Relaxed crystal structures

BiGaTe (R-3m), relaxed in r2SCAN+rVV10:
{"group": "R-3m", "cell": {"a": 4.212, "c": 38.571}, "sites": [["Ga", "6c", 0, 0, 0.0314], ["Te", "6c", 0, 0, 0.3954], ["Bi", "6c", 0, 0, 0.1892]]}

Bi4NiNb6Te10 (I-43m), relaxed in r2SCAN+rVV10:
{"group": "I-43m", "cell": {"a": 9.981}, "sites": [["Ni", "2a", 0, 0, 0], ["Nb", "12e", 0.3453, 0, 0], ["Te", "12d", 0.25, 0.5, 0], ["Bi", "8c", 0.1725, 0.1725, 0.1725], ["Te", "8c", 0.8459, 0.8459, 0.8459]]}

Bi4CuNb6Te10 (I-43m), relaxed in r2SCAN+rVV10:
{"group": "I-43m", "cell": {"a": 10.005}, "sites": [["Cu", "2a", 0, 0, 0], ["Nb", "12e", 0.3464, 0, 0], ["Te", "12d", 0.25, 0.5, 0], ["Bi", "8c", 0.1731, 0.1731, 0.1731], ["Te", "8c", 0.8438, 0.8438, 0.8438]]}

KTlBi2Te4 (R-3m), relaxed in r2SCAN+rVV10:
{"group": "R-3m", "cell": {"a": 4.525, "c": 48.13}, "sites": [["Tl", "3a", 0, 0, 0], ["K", "3b", 0, 0, 0.5], ["Bi", "6c", 0, 0, 0.2517], ["Te", "6c", 0, 0, 0.3781], ["Te", "6c", 0, 0, 0.1182]]}
